Relaxed point defects in LiHC2O2 (P-1)

Each is one defect in a periodic cell, named by the atoms that it adds and removes. Nearby atoms may have rearranged, and its site needn't be the most stable one. Unless it was free, the lattice is the bulk crystal's, which may come from another functional.

B in place of one C atom (BC27H14Li14O28, atomic moments summing to 0.6 μB), loosely relaxed in r2SCAN+rVV10:
84
Lattice="-1.8833 6.4719 7.1961 -8.9531 4.8712 -0.077 -7.0024 -3.0875 7.1295" pbc="T T T"
C -9.856 4.939 1.549
O -1.05 1.324 1.906
O -4.296 1.451 2.257
O -9.279 4.147 2.375
O -5.946 4.053 2.409
Li -5.998 2.168 2.749
Li -2.574 2.194 2.697
Li -12.406 4.439 4.248
Li -5.83 4.203 4.3
Li -9.002 4.426 4.325
Li -2.552 4.285 4.443
Li -6.775 -0.508 4.472
O -12.27 2.552 4.503
O -2.347 2.39 4.631
O -8.901 2.492 4.609
O -5.77 2.355 4.679
O -7.325 5.339 4.673
O -4.248 5.043 5.013
O -10.71 5.16 5.039
B -6.843 6.493 4.974
O -8.437 0.361 5.129
O -5.096 0.284 5.184
C -11.739 1.721 5.293
C -10.787 6.396 5.328
C -5.186 1.528 5.44
C -8.441 1.611 5.392
C -4.488 6.198 5.475
O -7.619 7.535 5.611
C -14.602 2.101 6.589
C -11.239 2.224 6.599
C -3.969 6.763 6.64
C -10.3 6.881 6.643
C -4.643 2.042 6.727
C -7.909 2.071 6.706
H -14.576 3.182 6.711
H -11.283 3.299 6.754
H -10.335 7.957 6.792
H -7.859 3.146 6.861
H -4.657 3.121 6.86
C -7.24 7.62 6.914
H -6.704 5.584 7.173
H -3.016 4.987 7.345
H -10.702 0.337 7.373
H -7.353 8.607 7.351
H -7.592 0.154 7.517
C -14.113 1.29 7.536
C -10.761 1.408 7.544
H -13.142 5.03 7.472
H -9.832 5 7.481
C -3.216 6.036 7.542
H -9.04 9.77 7.491
C -13.153 6.108 7.619
C -9.866 6.078 7.617
C -6.747 6.578 7.611
C -7.523 1.229 7.671
C -13.537 1.794 8.782
C -10.263 1.869 8.864
C -12.656 6.606 8.928
C -9.401 6.596 8.929
C -7 1.687 8.989
O -13.598 3.053 9.03
C -6.182 6.746 8.955
O -10.367 3.104 9.167
O -12.728 7.844 9.195
O -9.494 7.844 9.175
O -7.057 2.919 9.282
Li -15.31 3.834 9.326
O -9.716 1.021 9.625
O -5.698 5.747 9.565
O -15.436 5.683 9.688
O -12.155 5.746 9.722
O -8.897 5.767 9.741
Li -12.016 3.859 9.75
Li -5.433 3.892 9.828
Li -8.694 3.866 9.876
Li -11.092 8.736 9.852
Li -11.961 6.033 11.629
Li -15.204 6.113 11.614
O -8.585 4.053 11.797
O -12.479 3.869 11.921
O -16.879 6.841 12.211
O -13.535 6.946 12.233
C -8.048 3.21 12.574
H -11.229 4.704 13.999

B in place of one C atom (BC59H30Li30O60, charge -1), loosely relaxed in r2SCAN+rVV10:
180
Lattice="-8.0382 9.664 -0.0594 -10.3591 -1.5745 -7.3046 -10.2917 -3.0613 7.098" pbc="T T T"
C -14.164 2.854 -6.847
C -11.273 -1.443 -5.556
C -16.937 3.41 -5.588
C -13.646 3.373 -5.557
C -16.008 8.201 -5.586
O -14.624 -0.167 -5.323
O -11.361 -0.195 -5.326
O -13.729 4.62 -5.308
O -17.028 4.655 -5.335
O -14.007 -2.245 -4.784
O -13.104 2.54 -4.772
O -16.385 2.583 -4.803
O -9.784 2.551 -4.765
O -18.78 7.391 -4.822
O -15.447 7.37 -4.811
Li -12.974 0.62 -4.593
Li -16.259 0.662 -4.629
Li -12.084 5.426 -4.587
Li -18.674 5.492 -4.647
Li -15.371 5.467 -4.628
Li -9.721 0.598 -4.506
Li -13.791 -2.062 -2.855
Li -17.089 -2.04 -2.863
Li -16.166 2.75 -2.866
Li -19.46 2.778 -2.903
Li -10.448 -2.062 -2.799
Li -9.617 2.588 -2.776
Li -12.872 2.689 -2.83
O -21.747 5.676 -2.751
Li -15.334 7.545 -2.814
Li -11.989 7.517 -2.825
O -16.055 0.84 -2.7
O -12.818 0.787 -2.665
O -9.669 0.762 -2.675
O -19.373 0.863 -2.729
O -18.491 5.622 -2.722
O -15.131 5.601 -2.712
O -11.861 5.614 -2.66
O -6.15 0.754 -2.627
O -18.75 -1.217 -2.193
O -15.441 -1.241 -2.159
O -21.112 3.6 -2.222
O -17.808 3.564 -2.182
O -8.856 -1.425 -2.096
O -12.171 -1.283 -2.134
O -14.514 3.527 -2.148
O -11.25 3.53 -2.13
O -7.951 3.506 -2.107
O -13.603 8.331 -2.138
O -10.327 8.31 -2.125
C -21.195 4.846 -1.97
C -24.485 4.864 -1.998
B -9.009 -0.1 -1.872
C -18.826 0.03 -1.946
C -15.517 0.006 -1.912
C -12.228 -0.035 -1.896
C -17.908 4.814 -1.943
C -14.601 4.778 -1.914
C -11.325 4.771 -1.878
C -5.652 -0.089 -1.825
C -8.038 4.744 -1.845
C -19.223 -4.254 -0.69
C -21.601 0.581 -0.701
C -18.302 0.55 -0.66
C -23.969 5.386 -0.71
C -20.677 5.368 -0.681
C -17.378 5.359 -0.666
H -19.225 -3.174 -0.562
C -15.006 0.526 -0.622
C -11.691 0.496 -0.62
H -24.891 1.674 -0.599
H -21.602 1.662 -0.58
C -14.099 5.31 -0.622
C -10.811 5.289 -0.585
H -20.675 6.448 -0.561
H -17.355 6.445 -0.585
H -15.932 -3.198 -0.527
C -5.159 0.43 -0.525
C -1.858 0.403 -0.52
C -8.429 0.491 -0.503
H -18.303 1.63 -0.535
H -15.009 1.605 -0.498
H -11.681 1.577 -0.511
C -7.527 5.258 -0.548
H -14.113 6.391 -0.506
H -10.815 6.369 -0.458
H -5.167 1.51 -0.402
H -1.862 1.483 -0.391
H -7.53 6.339 -0.423
H -8.413 1.57 -0.321
H -26.83 3.531 0.106
H -23.535 3.506 0.145
H -14.571 -1.355 0.226
H -11.273 -1.378 0.249
H -21.165 -1.297 0.16
H -17.875 -1.332 0.195
H -13.66 3.434 0.236
H -20.246 3.485 0.17
H -16.974 3.477 0.198
C -26.832 4.611 0.23
C -17.873 -0.251 0.316
C -21.168 -0.216 0.277
H -3.802 3.348 0.333
H -10.373 3.405 0.262
H -7.094 3.377 0.308
C -23.538 4.586 0.266
C -20.247 4.565 0.294
C -16.963 4.558 0.319
H -12.745 8.221 0.267
H -9.46 8.189 0.274
H -7.976 -1.373 0.365
C -4.71 -0.363 0.449
C -14.575 -0.276 0.352
C -11.278 -0.299 0.371
C -13.669 4.515 0.359
C -10.38 4.485 0.389
C -7.095 4.458 0.429
C -9.462 9.27 0.398
C -7.988 -0.29 0.49
C -14.067 0.242 1.644
C -20.64 0.311 1.56
C -17.358 0.265 1.609
C -13.161 5.036 1.65
C -23.021 5.111 1.554
C -19.733 5.079 1.587
C -16.446 5.066 1.612
C -10.779 0.221 1.661
C -4.192 0.16 1.732
C -9.872 5.007 1.682
O -18.344 -3.278 1.806
C -7.467 0.207 1.763
O -20.743 1.56 1.808
O -19.819 6.322 1.846
O -15.065 -3.308 1.861
O -17.444 1.51 1.863
O -14.151 1.487 1.898
O -10.861 1.469 1.918
O -16.529 6.304 1.888
O -13.243 6.279 1.908
O -9.959 6.252 1.935
O -7.54 1.45 2.058
O -22.474 4.279 2.338
O -16.813 -0.567 2.391
O -13.538 -0.592 2.436
O -19.193 4.242 2.369
O -15.905 4.22 2.388
O -12.621 4.202 2.438
O -10.283 -0.612 2.478
O -6.901 -0.623 2.548
O -9.334 4.176 2.471
Li -16.729 -2.495 2.57
Li -13.422 -2.504 2.577
Li -10.13 -2.511 2.591
Li -19.096 2.323 2.553
Li -15.798 2.312 2.566
Li -12.493 2.287 2.59
Li -9.201 2.253 2.622
Li -14.882 7.142 2.572
Li -11.596 7.088 2.618
Li -16.625 -0.417 4.336
Li -18.978 4.428 4.298
Li -15.689 4.404 4.32
Li -13.325 -0.424 4.359
Li -10.034 -0.442 4.385
Li -12.399 4.373 4.367
O -9.916 -2.36 4.537
O -13.201 -2.334 4.503
O -18.869 2.529 4.477
O -15.577 2.494 4.5
O -12.3 2.461 4.529
O -14.669 7.27 4.523
O -14.965 0.411 5.032
O -17.329 5.225 5.007
O -11.682 0.385 5.069
O -14.042 5.193 5.052
C -12.664 -3.17 5.288
C -11.758 1.631 5.318
C -15.043 1.655 5.286
C -17.414 6.471 5.264
C -14.529 2.168 6.58

B in place of one C atom (BC59H30Li30O60, charge +1), relaxed in r2SCAN+rVV10:
180
Lattice="-8.0382 9.664 -0.0594 -10.3591 -1.5745 -7.3046 -10.2917 -3.0613 7.098" pbc="T T T"
C -14.161 2.821 -6.853
C -15.983 8.139 -5.671
C -11.3 -1.477 -5.585
C -13.637 3.339 -5.566
C -16.934 3.456 -5.586
O -14.679 -0.163 -5.412
O -11.381 -0.223 -5.347
O -13.702 4.587 -5.326
O -17.041 4.695 -5.321
Li -9.697 0.565 -5.048
O -15.398 7.305 -4.926
O -18.785 7.375 -4.854
O -14.051 -2.23 -4.823
O -13.106 2.507 -4.773
O -16.375 2.625 -4.811
O -9.82 2.396 -4.659
Li -15.342 5.385 -4.671
Li -13.01 0.603 -4.621
Li -16.256 0.727 -4.613
Li -12.078 5.382 -4.597
Li -18.688 5.476 -4.625
Li -17.094 -1.983 -2.981
Li -15.283 7.391 -3.044
Li -13.776 -2.061 -2.872
Li -10.409 -2.023 -2.854
Li -19.477 2.793 -2.877
Li -16.197 2.777 -2.865
Li -11.925 7.471 -2.886
Li -12.887 2.694 -2.839
O -21.734 5.7 -2.776
O -12.715 0.789 -2.696
O -16.039 0.877 -2.699
Li -9.599 2.776 -2.735
O -15.143 5.567 -2.723
O -11.889 5.591 -2.655
O -18.396 5.723 -2.72
O -8.685 -1.115 -2.566
O -19.424 0.881 -2.645
O -6.826 0.511 -2.348
O -12.098 -1.29 -2.161
O -18.739 -1.201 -2.187
O -15.422 -1.215 -2.213
B -8.24 0.039 -2.235
O -21.122 3.619 -2.237
O -17.837 3.618 -2.2
O -13.682 8.27 -2.21
O -10.365 8.319 -2.151
O -14.518 3.504 -2.149
O -11.253 3.523 -2.102
O -7.935 3.587 -2.1
C -24.478 4.922 -2.046
C -21.192 4.866 -1.992
C -18.834 0.037 -1.908
C -15.503 0.024 -1.932
C -12.192 -0.048 -1.899
C -14.614 4.748 -1.91
C -11.342 4.771 -1.859
C -17.891 4.864 -1.939
C -8.04 4.831 -1.834
C -5.872 -0.252 -1.745
O -8.986 1.089 -1.622
C -27.227 5.402 -0.817
C -23.947 5.432 -0.753
H -19.108 -3.181 -0.662
C -20.669 5.385 -0.705
H -15.895 -3.151 -0.571
C -5.251 0.367 -0.578
C -18.292 0.544 -0.621
C -14.995 0.521 -0.629
C -11.713 0.471 -0.595
C -21.576 0.553 -0.616
H -24.875 1.645 -0.614
C -14.13 5.279 -0.613
C -10.816 5.302 -0.579
C -17.38 5.358 -0.638
H -20.661 6.465 -0.581
C -1.909 0.396 -0.525
H -5.294 1.448 -0.486
H -11.765 1.548 -0.453
H -21.563 1.633 -0.486
H -18.316 1.622 -0.477
H -15.008 1.6 -0.492
C -7.544 5.338 -0.534
H -17.373 6.436 -0.49
H -14.164 6.357 -0.478
H -10.755 6.384 -0.489
H -1.923 1.473 -0.378
H -7.593 6.413 -0.384
C -8.616 1.205 -0.315
H -8.077 -0.831 -0.018
H -8.746 2.2 0.096
H -26.919 3.503 0.055
H -23.533 3.537 0.075
H -20.247 3.497 0.14
H -14.535 -1.362 0.205
H -21.187 -1.344 0.19
H -17.811 -1.345 0.168
H -13.661 3.41 0.249
H -16.973 3.466 0.204
C -26.853 4.581 0.166
C -23.521 4.616 0.216
H -9.485 8.163 0.244
H -11.224 -1.399 0.254
C -17.837 -0.27 0.334
C -14.557 -0.283 0.342
H -3.811 3.315 0.33
H -10.548 3.425 0.338
H -7.009 3.455 0.254
C -16.968 4.545 0.335
C -20.246 4.577 0.269
H -12.794 8.178 0.263
C -4.757 -0.401 0.403
C -21.154 -0.268 0.351
C -11.268 -0.32 0.384
C -8.116 0.177 0.394
C -13.686 4.491 0.369
C -10.458 4.504 0.43
C -7.071 4.527 0.415
C -9.502 9.243 0.373
C -23.015 5.092 1.526
C -17.349 0.222 1.643
C -14.062 0.234 1.642
C -19.739 5.084 1.565
C -16.456 5.057 1.63
C -20.635 0.205 1.661
C -10.806 0.213 1.69
C -4.232 0.161 1.684
C -7.567 0.374 1.743
C -13.184 5.027 1.659
C -9.909 5.018 1.71
O -18.305 -3.333 1.751
O -19.824 6.326 1.831
O -15.058 -3.332 1.884
O -20.694 1.438 1.948
O -17.425 1.456 1.924
O -14.155 1.476 1.9
O -10.913 1.46 1.936
O -16.546 6.3 1.885
O -13.261 6.278 1.889
O -9.969 6.265 1.956
O -7.611 1.547 2.239
Li -16.684 -2.497 2.302
O -7.021 -0.604 2.339
O -22.498 4.238 2.302
O -19.207 4.242 2.348
O -16.847 -0.641 2.438
O -13.536 -0.602 2.436
O -15.913 4.218 2.408
O -10.284 -0.61 2.496
O -12.651 4.202 2.46
O -9.363 4.178 2.486
Li -14.91 7.153 2.53
Li -13.399 -2.503 2.568
Li -10.143 -2.518 2.591
Li -19.062 2.348 2.551
Li -15.774 2.322 2.559
Li -11.623 7.08 2.615
Li -12.529 2.29 2.652
Li -9.325 2.287 2.749
Li -16.655 -0.29 4.312
Li -15.68 4.393 4.332
Li -18.995 4.478 4.261
Li -13.309 -0.411 4.367
Li -10.041 -0.439 4.41
Li -12.41 4.383 4.391
O -9.976 -2.361 4.526
O -13.307 -2.335 4.524
O -15.571 2.455 4.496
O -18.887 2.589 4.481
O -14.647 7.339 4.473
O -12.273 2.467 4.605
O -17.344 5.226 4.957
O -14.058 5.248 5.016
O -14.997 0.365 5.052
O -11.679 0.378 5.134
C -17.43 6.467 5.216
C -12.726 -3.169 5.282
C -15.05 1.62 5.291
C -11.744 1.625 5.389
C -14.522 2.138 6.575
